Relaxed point defects in MgSi3LiAlAs6 (P21)

Each is one defect in a periodic cell, named by the atoms that it adds and removes. Nearby atoms may have rearranged, and its site needn't be the most stable one. Unless it was free, the lattice is the bulk crystal's, which may come from another functional.

Mg in place of one As atom (Al8As47Li8Mg9Si24, charge +3), loosely relaxed in r2SCAN:
96
Lattice="-11.4742 0 0.0005 -5.7371 10.8268 0.0003 -0.0082 0 -17.1908" pbc="T T T"
As -8.354 4.055 -17.161
As -2.632 4.07 -17.157
As -14.488 9.481 -17.154
As -8.842 9.457 -17.137
As -11.405 1.353 -16.945
As -5.728 1.369 -16.945
Mg -12.725 8.08 -15.807
Si -4.35 0.002 -15.674
Si -12.851 2.713 -15.71
Si -7.14 2.707 -15.678
Mg -9.965 5.403 -15.736
Mg -4.241 5.48 -15.743
Mg -7.099 8.15 -15.703
Si -15.743 10.823 -15.659
As -2.778 1.273 -14.429
As -8.541 1.367 -14.278
As -11.567 4.052 -14.216
As -5.85 4.057 -14.175
As -5.501 9.512 -14.158
As -8.607 6.788 -14.068
As -14.306 6.825 -14.049
As -11.337 9.635 -14.04
Li -13.94 9.641 -13.87
Al -3.969 2.92 -13.132
Al -10.061 2.687 -12.782
Si -12.893 5.423 -12.793
Li -7.151 10.768 -12.847
Si -7.201 5.447 -12.748
Si -10.04 8.104 -12.731
Si -4.306 8.109 -12.708
Mg -6.633 0.501 -12.038
As -8.511 4.034 -11.396
As -2.751 4.07 -11.372
As -11.466 6.707 -11.435
As -5.75 6.748 -11.404
As -8.661 9.467 -11.41
As -11.492 1.27 -11.335
As -14.361 9.498 -11.293
Si -10.115 10.724 -10.058
Si -7.248 2.58 -10.001
Si -1.425 2.631 -9.99
Li -10.063 5.33 -9.956
Li -4.329 5.343 -9.981
Al -12.891 8.044 -9.89
Al -7.189 8.124 -9.909
Si -15.807 10.815 -9.945
As -2.996 1.3 -8.791
As -5.851 3.964 -8.67
As -8.637 1.28 -8.62
As -11.606 4.028 -8.589
As -14.38 6.666 -8.498
As -8.624 6.679 -8.525
As -11.379 9.443 -8.545
As -5.655 9.481 -8.538
Li -1.51 0.006 -7.204
Al -4.331 2.674 -7.181
Si -7.186 5.338 -7.208
Si -12.945 5.355 -7.154
Si -4.316 8.051 -7.167
Al -10.073 2.698 -7.147
Si -10.015 8.039 -7.149
Li -12.922 10.756 -7.143
As -5.721 6.643 -5.877
As -2.823 4.035 -5.761
As -8.527 4.054 -5.781
As -11.471 6.679 -5.85
As -14.45 9.408 -5.77
As -8.681 9.423 -5.778
As -11.483 1.282 -5.711
As -5.72 1.277 -5.702
Si -7.147 2.682 -4.4
Si -1.431 2.673 -4.394
Al -7.142 8.038 -4.364
Si -15.761 10.789 -4.384
Si -10.001 10.79 -4.371
Li -10.014 5.389 -4.288
Li -4.283 5.397 -4.284
Al -12.906 8.06 -4.345
As -8.588 1.325 -3.133
As -2.831 1.303 -3.092
As -11.645 4.07 -2.999
As -5.887 4.064 -2.989
As -11.34 9.438 -2.951
As -5.602 9.431 -2.941
As -14.302 6.738 -2.776
As -8.549 6.727 -2.799
Mg -10.012 2.742 -1.502
Mg -4.28 2.729 -1.485
Si -12.857 5.376 -1.501
Si -7.096 5.38 -1.496
Si -15.718 8.111 -1.48
Si -9.98 8.104 -1.519
Mg -7.164 0.037 -1.446
Mg -7.166 10.816 -1.389
As -11.359 6.693 -0.261
As -5.693 6.766 -0.218

Mg in place of one As atom (Al8As47Li8Mg9Si24, charge -1), loosely relaxed in r2SCAN:
96
Lattice="-11.4742 0 0.0005 -5.7371 10.8268 0.0003 -0.0082 0 -17.1908" pbc="T T T"
As -8.357 4.054 -17.185
As -2.634 4.101 -17.153
As -14.49 9.486 -17.147
As -8.828 9.479 -17.145
As -11.413 1.36 -16.972
As -5.744 1.366 -16.923
Mg -12.694 8.12 -15.753
Si -12.863 2.71 -15.705
Mg -9.959 5.403 -15.731
Mg -4.244 5.506 -15.71
Mg -7.09 8.16 -15.682
Si -10.006 0.033 -15.648
Si -4.299 0.045 -15.642
Si -7.126 2.758 -15.641
As -2.808 1.383 -14.417
As -8.559 1.397 -14.293
As -11.575 4.069 -14.222
As -5.817 4.124 -14.218
As -8.596 6.784 -14.082
As -5.492 9.535 -14.147
As -14.299 6.87 -14.047
As -11.274 9.638 -14.039
Li -13.817 9.759 -13.741
Li -7.195 10.799 -12.866
Al -4.37 2.493 -12.804
Al -10.047 2.731 -12.757
Si -12.936 5.412 -12.78
Si -7.204 5.404 -12.789
Si -15.76 8.135 -12.67
Si -9.997 8.112 -12.723
Mg -6.241 0.681 -11.901
As -2.799 3.984 -11.466
As -11.507 6.759 -11.462
As -8.566 4.122 -11.362
As -5.707 6.671 -11.431
As -8.57 9.383 -11.369
As -11.504 1.293 -11.333
As -14.345 9.557 -11.275
Si -10.158 10.676 -10.197
Si -7.255 2.492 -10.128
Si -1.489 2.651 -10.015
Li -4.282 5.266 -9.98
Li -10.111 5.407 -9.978
Si -10.087 0.013 -9.929
Al -7.154 8.024 -9.935
Al -12.862 8.102 -9.877
As -2.981 1.238 -8.829
As -5.905 3.936 -8.69
As -8.706 1.341 -8.602
As -11.637 4.051 -8.602
As -5.667 9.446 -8.55
As -8.617 6.646 -8.477
As -14.368 6.681 -8.509
As -11.284 9.41 -8.521
Al -4.33 2.63 -7.298
Al -10.113 2.708 -7.169
Si -7.17 5.297 -7.219
Si -12.951 5.362 -7.157
Si -4.316 8.05 -7.188
Li -12.92 10.761 -7.24
Li -7.265 10.819 -7.237
Si -10.032 8.003 -7.126
As -5.712 6.636 -5.873
As -8.536 4.048 -5.761
As -2.849 4.003 -5.804
As -11.468 6.626 -5.797
As -14.44 9.42 -5.794
As -8.681 9.4 -5.757
As -11.505 1.285 -5.705
As -5.715 1.264 -5.734
Si -7.137 2.673 -4.431
Si -1.461 2.668 -4.402
Al -7.133 8.035 -4.375
Al -12.906 8.057 -4.371
Si -15.752 10.801 -4.405
Si -10.006 10.787 -4.385
Li -10.02 5.345 -4.261
Li -4.274 5.374 -4.304
As -8.57 1.32 -3.14
As -2.868 1.319 -3.082
As -11.665 4.036 -2.982
As -5.887 4.057 -2.99
As -11.347 9.438 -2.955
As -5.592 9.443 -2.957
As -14.303 6.745 -2.792
As -8.55 6.731 -2.804
Mg -10.004 2.724 -1.503
Si -12.862 5.382 -1.504
Si -7.099 5.387 -1.5
Si -15.713 8.126 -1.486
Si -9.97 8.117 -1.513
Mg -7.157 0.038 -1.429
Mg -1.429 0.003 -1.406
Mg -4.303 2.74 -1.436
As -11.368 6.712 -0.262
As -5.683 6.778 -0.23

Mg in place of one As atom (Al8As47Li8Mg9Si24, charge -3), loosely relaxed in r2SCAN:
96
Lattice="-11.4742 0 0.0005 -5.7371 10.8268 0.0003 -0.0082 0 -17.1908" pbc="T T T"
As -2.784 4.056 -17.111
As -11.492 1.456 -16.909
As -5.683 1.145 -16.7
Mg -7.728 8.625 -16.216
Mg -4.425 5.56 -15.767
Mg -12.84 8.198 -15.755
Si -7.283 2.696 -15.719
Mg -10.068 5.497 -15.746
Si -15.876 10.817 -15.658
Si -1.502 2.736 -15.612
Si -9.702 10.561 -15.492
As -5.689 9.334 -14.404
As -8.699 1.341 -14.343
As -5.916 4.056 -14.254
As -2.84 1.389 -14.218
As -11.597 4.088 -14.197
As -8.604 6.899 -14.168
As -14.356 6.778 -14.096
As -11.283 9.491 -14.12
Li -7.191 0.01 -12.898
Si -7.243 5.447 -12.897
Si -4.37 8.142 -12.86
Li -7.115 10.699 -12.908
Al -10.064 2.675 -12.816
Al -4.33 2.734 -12.814
Si -12.963 5.423 -12.79
Si -10.07 8.076 -12.755
As -5.786 6.732 -11.525
As -14.446 9.494 -11.459
As -11.503 1.266 -11.35
As -5.758 1.304 -11.354
As -8.507 4.062 -11.434
As -2.791 4.071 -11.361
As -11.51 6.7 -11.438
As -8.686 9.465 -11.395
Si -1.444 2.645 -10.006
Si -7.176 2.679 -10.02
Li -10.049 5.345 -10.006
Li -4.358 5.409 -10.023
Al -12.937 8.14 -10.024
Al -7.174 8.101 -9.995
Si -15.774 10.796 -10.021
Si -10.044 10.803 -10.019
As -8.597 1.286 -8.692
As -2.867 1.275 -8.673
As -11.575 4.02 -8.616
As -5.828 4.036 -8.605
As -14.355 6.721 -8.569
As -11.377 9.471 -8.59
As -5.629 9.467 -8.584
As -8.612 6.685 -8.519
Al -10.022 2.652 -7.208
Al -4.282 2.678 -7.189
Si -12.935 5.379 -7.241
Si -7.17 5.364 -7.183
Si -10.05 8.055 -7.19
Si -4.287 8.065 -7.204
Li -12.872 10.812 -7.165
Li -7.159 10.773 -7.154
As -11.467 6.644 -5.879
As -5.707 6.675 -5.868
As -8.492 4 -5.785
As -2.783 4.071 -5.817
As -14.376 9.394 -5.813
As -8.696 9.408 -5.771
As -11.407 1.281 -5.71
As -5.642 1.253 -5.662
Si -7.105 2.638 -4.394
Si -1.485 2.611 -4.416
Li -10.121 5.216 -4.369
Al -7.189 8.004 -4.374
Si -15.691 10.766 -4.417
Li -4.326 5.313 -4.324
Al -12.93 7.977 -4.346
Si -9.987 10.708 -4.281
As -8.532 1.278 -3.096
As -11.72 3.985 -2.972
As -8.576 6.508 -2.963
As -5.575 9.413 -3.043
As -2.783 1.162 -2.947
As -5.811 3.931 -2.931
As -11.294 9.26 -2.913
As -14.389 6.664 -2.797
Si -7.098 5.328 -1.553
Mg -10.035 2.73 -1.477
Si -12.972 5.275 -1.489
Si -4.314 8.093 -1.51
Si -9.811 7.826 -1.422
Mg -12.816 10.799 -1.381
Mg -4.352 2.53 -1.31
Mg -6.947 10.657 -1.295
Mg -9.65 10.302 -0.845
As -11.541 6.676 -0.294
As -5.906 6.881 -0.248
As -8.434 4.157 -0.01
As -14.594 9.521 -0.032

Mg in place of one As atom (Al8As47Li8Mg9Si24, charge +2, atomic moments summing to 0.5 μB), loosely relaxed in r2SCAN:
96
Lattice="-11.4742 0 0.0005 -5.7371 10.8268 0.0003 -0.0082 0 -17.1908" pbc="T T T"
As -8.35 4.051 -17.163
As -2.633 4.076 -17.151
As -14.491 9.485 -17.149
As -8.84 9.462 -17.142
As -11.409 1.35 -16.938
As -5.729 1.366 -16.947
Mg -12.717 8.091 -15.799
Si -4.348 0.002 -15.672
Si -12.855 2.714 -15.701
Si -7.143 2.699 -15.672
Mg -9.966 5.395 -15.736
Mg -4.247 5.477 -15.727
Mg -7.096 8.158 -15.702
Si -10.001 0.006 -15.644
As -2.783 1.273 -14.42
As -8.54 1.371 -14.261
As -11.574 4.056 -14.211
As -5.859 4.051 -14.166
As -5.494 9.512 -14.153
As -14.304 6.835 -14.053
As -8.6 6.782 -14.083
As -11.324 9.638 -14.034
Li -13.917 9.655 -13.842
Al -3.988 2.904 -13.106
Al -10.055 2.709 -12.763
Si -12.898 5.433 -12.79
Li -7.149 10.763 -12.838
Si -7.215 5.443 -12.74
Si -15.774 8.11 -12.696
Si -10.016 8.103 -12.733
Mg -6.567 0.506 -11.961
As -8.558 4.095 -11.369
As -2.745 4.069 -11.372
As -11.478 6.733 -11.44
As -5.73 6.719 -11.405
As -8.62 9.426 -11.397
As -11.492 1.277 -11.33
As -14.362 9.508 -11.283
Si -10.127 10.732 -10.154
Si -7.257 2.571 -10.069
Si -1.435 2.628 -9.98
Li -4.322 5.324 -9.963
Li -10.094 5.373 -9.945
Al -12.887 8.064 -9.876
Al -7.178 8.087 -9.911
Si -15.812 10.82 -9.933
As -2.994 1.276 -8.81
As -5.878 3.961 -8.677
As -8.651 1.304 -8.628
As -11.61 4.033 -8.586
As -11.354 9.462 -8.562
As -14.375 6.671 -8.493
As -8.623 6.673 -8.502
As -5.66 9.467 -8.539
Li -1.518 0.006 -7.219
Al -10.074 2.695 -7.153
Al -4.336 2.658 -7.23
Si -7.187 5.321 -7.207
Si -12.947 5.352 -7.151
Si -10.027 8.052 -7.163
Si -4.315 8.056 -7.169
Li -12.924 10.766 -7.174
As -5.716 6.637 -5.879
As -11.465 6.672 -5.85
As -2.838 4.019 -5.775
As -8.536 4.051 -5.764
As -14.441 9.414 -5.774
As -8.681 9.419 -5.773
As -11.486 1.28 -5.711
As -5.717 1.274 -5.711
Si -7.143 2.679 -4.413
Si -1.437 2.67 -4.404
Al -7.139 8.035 -4.376
Al -12.901 8.056 -4.359
Si -15.76 10.79 -4.39
Si -10.002 10.789 -4.379
Li -10.026 5.384 -4.286
Li -4.282 5.389 -4.291
As -8.585 1.325 -3.136
As -2.835 1.304 -3.095
As -11.651 4.056 -2.991
As -5.888 4.06 -2.988
As -11.34 9.436 -2.954
As -5.601 9.431 -2.942
As -14.301 6.738 -2.78
As -8.549 6.727 -2.804
Mg -7.165 0.033 -1.45
Mg -10.013 2.733 -1.499
Mg -4.278 2.732 -1.482
Si -12.857 5.376 -1.504
Si -7.097 5.382 -1.5
Si -15.717 8.11 -1.48
Si -9.978 8.102 -1.522
Mg -7.164 10.82 -1.395
As -11.36 6.694 -0.259
As -5.692 6.763 -0.214

Mg in place of one As atom (Al8As47Li8Mg9Si24, charge -2, atomic moments summing to 0.3 μB), loosely relaxed in r2SCAN:
96
Lattice="-11.4742 0 0.0005 -5.7371 10.8268 0.0003 -0.0082 0 -17.1908" pbc="T T T"
As -2.758 4.073 -17.109
As -11.507 1.422 -16.892
As -5.645 1.181 -16.75
Mg -7.768 8.616 -16.166
Mg -10.031 5.431 -15.76
Mg -4.423 5.564 -15.771
Mg -12.839 8.163 -15.754
Si -7.233 2.668 -15.665
Si -15.861 10.804 -15.657
Si -1.503 2.736 -15.603
Si -9.747 10.622 -15.473
As -5.685 9.36 -14.38
As -8.691 1.329 -14.337
As -2.847 1.412 -14.198
As -11.595 4.081 -14.195
As -5.894 4.066 -14.234
As -8.621 6.876 -14.164
As -14.367 6.777 -14.089
As -11.31 9.495 -14.13
Li -7.195 0.005 -12.877
Si -7.243 5.451 -12.881
Li -7.12 10.718 -12.891
Al -10.067 2.672 -12.805
Al -4.327 2.744 -12.779
Si -12.96 5.42 -12.791
Si -10.083 8.082 -12.764
Si -4.384 8.133 -12.85
As -5.79 6.73 -11.514
As -14.459 9.492 -11.461
As -8.512 4.06 -11.434
As -2.783 4.079 -11.353
As -11.511 6.704 -11.446
As -8.688 9.461 -11.405
As -11.507 1.27 -11.34
As -5.756 1.3 -11.347
Si -7.175 2.673 -10.02
Si -1.439 2.654 -9.999
Li -10.052 5.348 -10.012
Li -4.358 5.406 -10.018
Al -12.942 8.132 -10.025
Al -7.185 8.101 -9.99
Si -15.785 10.79 -10.018
Si -10.041 10.795 -10.018
As -8.597 1.278 -8.7
As -2.865 1.275 -8.677
As -11.567 4.026 -8.611
As -5.831 4.032 -8.609
As -14.357 6.718 -8.565
As -11.386 9.473 -8.593
As -5.64 9.465 -8.58
As -8.618 6.682 -8.519
Al -10.013 2.654 -7.215
Al -4.284 2.675 -7.193
Si -12.931 5.381 -7.235
Si -7.174 5.357 -7.188
Si -10.061 8.052 -7.197
Si -4.295 8.062 -7.208
Li -12.881 10.807 -7.165
Li -7.168 10.772 -7.155
As -11.473 6.651 -5.874
As -5.705 6.663 -5.877
As -8.496 4.003 -5.784
As -2.785 4.073 -5.816
As -14.392 9.395 -5.812
As -8.704 9.401 -5.78
As -11.407 1.282 -5.728
As -5.655 1.258 -5.669
Si -7.112 2.641 -4.393
Si -1.463 2.624 -4.441
Li -10.122 5.221 -4.373
Al -7.187 7.99 -4.39
Si -15.703 10.768 -4.421
Li -4.316 5.326 -4.322
Al -12.943 7.985 -4.349
Si -9.998 10.712 -4.302
As -8.541 1.275 -3.1
As -2.788 1.188 -2.996
As -11.708 3.984 -2.971
As -8.576 6.507 -2.96
As -5.577 9.393 -3.045
As -5.813 3.946 -2.942
As -11.296 9.267 -2.919
As -14.378 6.664 -2.782
Si -7.095 5.325 -1.551
Mg -10.05 2.695 -1.475
Si -12.939 5.289 -1.484
Si -4.312 8.087 -1.501
Mg -4.304 2.573 -1.35
Si -9.799 7.843 -1.438
Mg -6.955 10.715 -1.363
Mg -12.829 10.8 -1.392
Mg -9.674 10.329 -0.865
As -11.492 6.672 -0.278
As -5.92 6.9 -0.233
As -8.385 4.058 -0.016
As -14.584 9.508 -0.026

Mg in place of one Li atom (Al8As48Li7Mg9Si24, charge +1), relaxed in r2SCAN:
96
Lattice="-11.4742 0 0.0005 -5.7371 10.8268 0.0003 -0.0082 0 -17.1908" pbc="T T T"
As -8.392 4.049 -17.18
As -2.655 4.058 -17.18
As -11.505 1.328 -16.95
As -5.767 1.327 -16.949
Mg -10.036 5.414 -15.77
Mg -4.299 5.414 -15.759
Mg -7.188 8.06 -15.781
Si -7.195 2.681 -15.676
Si -1.441 2.702 -15.689
Mg -12.9 8.111 -15.731
Si -15.801 10.799 -15.706
Si -10.095 10.762 -15.702
As -8.626 1.302 -14.376
As -2.937 1.352 -14.412
As -5.531 9.383 -14.274
As -11.587 4.026 -14.215
As -5.862 4.029 -14.218
As -11.308 9.466 -14.196
As -14.363 6.723 -14.063
As -8.631 6.727 -14.068
Li -12.918 10.774 -12.884
Mg -7.164 10.755 -12.886
Al -10.007 2.665 -12.827
Al -4.328 2.658 -12.793
Si -12.936 5.374 -12.793
Si -7.202 5.38 -12.794
Si -10.071 8.069 -12.785
Si -4.3 8.069 -12.749
As -11.503 6.699 -11.464
As -5.761 6.698 -11.465
As -8.498 4.013 -11.392
As -2.771 4.005 -11.401
As -8.714 9.405 -11.35
As -14.409 9.465 -11.409
As -11.444 1.312 -11.294
As -5.77 1.257 -11.338
Si -7.165 2.638 -9.984
Si -1.448 2.655 -9.973
Li -10.043 5.348 -10.02
Li -4.304 5.347 -10.013
Al -12.921 8.087 -9.968
Si -15.758 10.757 -9.983
Si -10.058 10.795 -9.987
Al -7.163 8.056 -9.94
As -8.597 1.268 -8.665
As -2.863 1.266 -8.667
As -11.577 4.046 -8.612
As -5.837 4.041 -8.611
As -11.379 9.45 -8.571
As -5.642 9.453 -8.565
As -14.358 6.681 -8.518
As -8.622 6.667 -8.511
Al -10.039 2.674 -7.204
Al -4.302 2.678 -7.201
Si -12.922 5.365 -7.183
Si -7.185 5.352 -7.178
Si -10.048 8.045 -7.188
Si -4.31 8.043 -7.186
Li -12.915 10.755 -7.167
Li -7.179 10.761 -7.163
As -11.462 6.669 -5.855
As -5.723 6.663 -5.856
As -8.541 4.04 -5.778
As -2.804 4.05 -5.783
As -14.447 9.412 -5.792
As -8.709 9.413 -5.793
As -11.462 1.289 -5.727
As -5.724 1.284 -5.734
Si -7.162 2.665 -4.422
Si -1.425 2.677 -4.423
Al -12.917 8.047 -4.379
Al -7.181 8.042 -4.381
Si -15.761 10.784 -4.403
Si -10.022 10.789 -4.405
Li -10.042 5.356 -4.311
Li -4.304 5.356 -4.307
As -8.596 1.312 -3.135
As -2.857 1.319 -3.136
As -11.647 4.044 -2.992
As -5.909 4.034 -2.997
As -11.36 9.432 -2.982
As -5.629 9.433 -2.979
As -14.328 6.718 -2.822
As -8.592 6.712 -2.822
Mg -7.181 0.002 -1.454
Mg -1.449 0.004 -1.455
Mg -10.051 2.697 -1.476
Mg -4.315 2.693 -1.472
Si -12.877 5.37 -1.522
Si -7.14 5.355 -1.529
Si -15.758 8.094 -1.531
Si -10.024 8.088 -1.531
As -11.46 6.745 -0.253
As -5.711 6.725 -0.27
As -14.555 9.467 -0.026
As -8.824 9.466 -0.029

Mg in place of one Si atom (Al8As48Li8Mg9Si23, charge -2), relaxed in r2SCAN:
96
Lattice="-11.4742 0 0.0005 -5.7371 10.8268 0.0003 -0.0082 0 -17.1908" pbc="T T T"
As -2.682 4.077 -17.162
As -14.638 9.508 -17.187
As -5.635 1.205 -17.021
As -11.525 1.327 -16.934
Mg -10.036 5.41 -15.836
Si -9.991 10.742 -15.756
Mg -7.209 2.642 -15.667
Si -1.468 2.692 -15.669
Mg -4.308 5.425 -15.684
Mg -7.167 7.868 -15.737
Mg -12.905 8.219 -15.718
Si -15.923 10.75 -15.593
As -2.88 1.309 -14.38
As -8.773 1.19 -14.289
As -11.579 4.034 -14.229
As -5.681 9.318 -14.222
As -11.231 9.484 -14.212
As -5.796 4.084 -14.099
As -14.336 6.791 -14.057
As -8.653 6.625 -14.009
Li -12.927 10.748 -12.9
Li -7.162 10.774 -12.891
Al -10.053 2.585 -12.82
Al -4.29 2.679 -12.822
Si -12.918 5.396 -12.811
Si -10.031 8.079 -12.778
Si -4.346 8.084 -12.75
Si -7.148 5.358 -12.725
As -11.492 6.715 -11.458
As -5.759 1.266 -11.352
As -8.514 3.976 -11.381
As -2.734 4.007 -11.402
As -5.775 6.738 -11.39
As -14.43 9.458 -11.394
As -8.671 9.472 -11.401
As -11.512 1.262 -11.304
Si -7.17 2.627 -9.992
Si -1.431 2.641 -9.984
Li -10.038 5.345 -10.02
Li -4.298 5.33 -10.029
Al -12.939 8.077 -9.988
Si -15.774 10.787 -9.994
Si -10.053 10.783 -10.021
Al -7.18 8.136 -9.948
As -8.593 1.261 -8.656
As -2.886 1.283 -8.676
As -11.573 4.038 -8.604
As -5.845 4.043 -8.613
As -11.389 9.449 -8.593
As -14.362 6.672 -8.515
As -8.619 6.696 -8.519
As -5.634 9.487 -8.541
Al -10.028 2.677 -7.21
Al -4.314 2.68 -7.212
Si -12.922 5.357 -7.184
Si -7.187 5.37 -7.187
Si -10.062 8.056 -7.203
Si -4.311 8.053 -7.192
Li -12.914 10.741 -7.17
Li -7.176 10.815 -7.171
As -11.462 6.665 -5.858
As -5.734 6.689 -5.856
As -8.542 4.049 -5.785
As -2.808 4.043 -5.785
As -14.443 9.407 -5.782
As -8.721 9.454 -5.834
As -11.446 1.307 -5.711
As -5.732 1.287 -5.742
Si -7.16 2.672 -4.422
Si -1.43 2.682 -4.405
Al -12.906 8.042 -4.37
Al -7.188 8.107 -4.407
Si -15.745 10.794 -4.385
Si -10.031 10.798 -4.408
Li -10.053 5.342 -4.302
Li -4.304 5.372 -4.318
As -8.581 1.315 -3.115
As -2.864 1.322 -3.133
As -5.909 4.047 -3.025
As -11.675 4.055 -2.972
As -11.359 9.432 -2.992
As -5.63 9.452 -2.977
As -8.588 6.763 -2.902
As -14.339 6.738 -2.825
Si -7.205 5.369 -1.593
Si -12.905 5.396 -1.493
Si -10 8.091 -1.543
Si -4.296 8.1 -1.504
Mg -10.065 2.718 -1.449
Mg -4.344 2.68 -1.448
Mg -12.893 10.811 -1.406
Mg -7.204 10.825 -1.418
As -5.696 6.654 -0.32
As -11.497 6.814 -0.255
As -8.434 4.132 -0.125
As -8.722 9.333 -0.003

Mg in place of one Si atom (Al8As48Li8Mg9Si23, charge -1, atomic moments summing to 0.5 μB), relaxed in r2SCAN:
96
Lattice="-11.4742 0 0.0005 -5.7371 10.8268 0.0003 -0.0082 0 -17.1908" pbc="T T T"
As -2.674 4.079 -17.163
As -5.624 1.216 -17.037
As -11.522 1.333 -16.933
Mg -10.034 5.404 -15.806
Mg -7.201 2.641 -15.659
Si -1.469 2.691 -15.662
Mg -4.31 5.423 -15.698
Mg -7.177 7.885 -15.739
Mg -12.899 8.192 -15.725
Si -9.991 10.751 -15.748
Si -15.93 10.728 -15.611
As -2.879 1.307 -14.373
As -8.806 1.19 -14.285
As -11.579 4.024 -14.22
As -5.679 9.317 -14.214
As -11.236 9.479 -14.222
As -5.788 4.086 -14.089
As -14.335 6.778 -14.053
As -8.646 6.632 -14.007
Li -12.908 10.76 -12.904
Li -7.167 10.769 -12.887
Al -10.074 2.587 -12.782
Al -4.279 2.68 -12.806
Si -12.915 5.391 -12.797
Si -10.032 8.084 -12.773
Si -7.156 5.357 -12.715
Si -4.348 8.076 -12.747
As -11.491 6.722 -11.456
As -8.516 3.973 -11.372
As -2.73 4.006 -11.389
As -5.774 6.733 -11.384
As -14.438 9.476 -11.405
As -8.675 9.474 -11.399
As -11.529 1.253 -11.293
As -5.756 1.268 -11.349
Si -7.168 2.626 -9.985
Si -1.43 2.644 -9.966
Li -10.039 5.349 -10.018
Li -4.298 5.33 -10.022
Al -12.937 8.092 -9.989
Si -15.779 10.795 -9.985
Si -10.05 10.787 -10.014
Al -7.188 8.131 -9.945
As -8.59 1.261 -8.652
As -2.885 1.283 -8.669
As -11.569 4.043 -8.6
As -5.846 4.043 -8.612
As -11.388 9.453 -8.593
As -14.363 6.682 -8.521
As -8.623 6.695 -8.517
As -5.634 9.48 -8.546
Al -10.028 2.678 -7.209
Al -4.318 2.681 -7.211
Si -12.923 5.366 -7.188
Si -7.188 5.371 -7.187
Si -10.062 8.059 -7.201
Si -4.311 8.054 -7.189
Li -12.914 10.741 -7.168
Li -7.177 10.812 -7.172
As -11.461 6.669 -5.86
As -5.729 6.684 -5.858
As -8.542 4.049 -5.787
As -2.814 4.051 -5.792
As -14.439 9.406 -5.783
As -8.718 9.451 -5.831
As -11.446 1.304 -5.718
As -5.733 1.286 -5.741
Si -7.163 2.674 -4.426
Si -1.436 2.684 -4.422
Al -12.905 8.043 -4.371
Al -7.184 8.101 -4.412
Si -15.748 10.792 -4.393
Si -10.027 10.8 -4.41
Li -10.053 5.344 -4.311
Li -4.302 5.375 -4.315
As -8.58 1.309 -3.123
As -2.855 1.322 -3.139
As -5.905 4.042 -3.025
As -11.675 4.055 -2.992
As -11.357 9.435 -2.992
As -5.632 9.452 -2.981
As -8.594 6.76 -2.907
As -14.333 6.736 -2.822
Si -7.198 5.376 -1.6
Mg -10.081 2.707 -1.476
Mg -4.324 2.688 -1.464
Si -12.897 5.387 -1.501
Si -9.998 8.094 -1.546
Si -4.298 8.1 -1.514
Mg -1.462 0.001 -1.425
Mg -12.9 10.814 -1.411
As -5.701 6.662 -0.317
As -11.476 6.791 -0.261
As -8.45 4.127 -0.145
As -8.727 9.347 -0.011
As -14.619 9.493 0

Al in place of one As atom (Al9As47Li8Mg8Si24, charge -2), relaxed in r2SCAN:
96
Lattice="-11.4742 0 0.0005 -5.7371 10.8268 0.0003 -0.0082 0 -17.1908" pbc="T T T"
As -8.403 4.039 -17.164
As -2.657 4.033 -17.185
As -11.493 1.32 -16.967
As -5.766 1.332 -16.963
Mg -10.043 5.404 -15.753
Mg -4.282 5.416 -15.761
Si -7.193 2.677 -15.672
Si -1.445 2.674 -15.68
Mg -12.894 8.117 -15.711
Mg -7.195 8.141 -15.7
Si -15.812 10.781 -15.689
Si -10.093 10.791 -15.686
As -8.62 1.295 -14.377
As -2.898 1.318 -14.391
As -11.599 4.029 -14.22
As -5.864 4.049 -14.238
As -11.305 9.472 -14.199
As -5.576 9.481 -14.211
As -14.378 6.747 -14.072
As -8.668 6.747 -14.067
Li -7.192 10.785 -12.894
Al -10.024 2.644 -12.827
Al -4.291 2.683 -12.83
Si -12.916 5.432 -12.79
Si -7.22 5.398 -12.813
Si -4.34 8.101 -12.771
Li -12.916 10.767 -12.848
Si -10.064 8.114 -12.73
As -5.786 6.713 -11.476
As -11.505 1.288 -11.378
As -5.724 1.302 -11.388
As -8.509 4.024 -11.411
As -2.748 4.044 -11.425
As -11.552 6.793 -11.426
As -14.448 9.446 -11.406
As -8.667 9.484 -11.412
Si -7.144 2.64 -10.034
Si -12.857 2.699 -10.02
Li -4.322 5.339 -10.042
Li -10.032 5.432 -10.044
Al -7.221 8.085 -9.96
Si -15.814 10.777 -10.043
Si -10.051 10.814 -9.991
Al -12.935 8.234 -9.829
As -8.65 1.311 -8.752
As -2.779 1.288 -8.77
As -5.798 3.985 -8.623
As -11.551 4.101 -8.627
As -5.656 9.453 -8.574
As -8.582 6.648 -8.478
As -14.388 6.651 -8.525
Al -11.367 9.62 -8.379
Al -4.247 2.57 -7.281
Al -10.033 2.702 -7.239
Si -7.145 5.313 -7.204
Si -12.934 5.363 -7.182
Si -10.043 8.031 -7.167
Si -4.336 8.003 -7.203
Li -7.223 10.747 -7.172
Li -7.485 0.014 -7.108
As -5.711 1.099 -5.909
As -11.446 1.272 -5.756
As -8.5 4.006 -5.797
As -2.811 3.993 -5.812
As -11.443 6.592 -5.813
As -5.694 6.605 -5.843
As -14.488 9.339 -5.762
As -8.617 9.288 -5.739
Si -7.057 2.641 -4.473
Si -9.989 10.697 -4.487
Si -1.424 2.644 -4.447
Al -12.897 7.997 -4.396
Si -15.763 10.757 -4.403
Li -10.009 5.277 -4.29
Li -4.275 5.296 -4.293
Al -7.125 7.973 -4.324
As -8.556 1.298 -3.186
As -2.9 1.3 -3.185
As -11.658 3.992 -2.978
As -5.934 4.067 -2.951
As -11.349 9.407 -3.006
As -5.626 9.416 -2.937
As -14.33 6.701 -2.808
As -8.581 6.678 -2.782
Mg -1.481 0.018 -1.467
Mg -10.009 2.657 -1.501
Mg -4.322 2.699 -1.499
Si -12.876 5.347 -1.517
Si -7.123 5.376 -1.454
Si -15.744 8.093 -1.493
Si -10.023 8.078 -1.527
Mg -12.906 10.824 -1.481
As -11.464 6.733 -0.246
As -5.72 6.783 -0.194
As -14.532 9.478 -0.016
As -8.839 9.474 -0.026
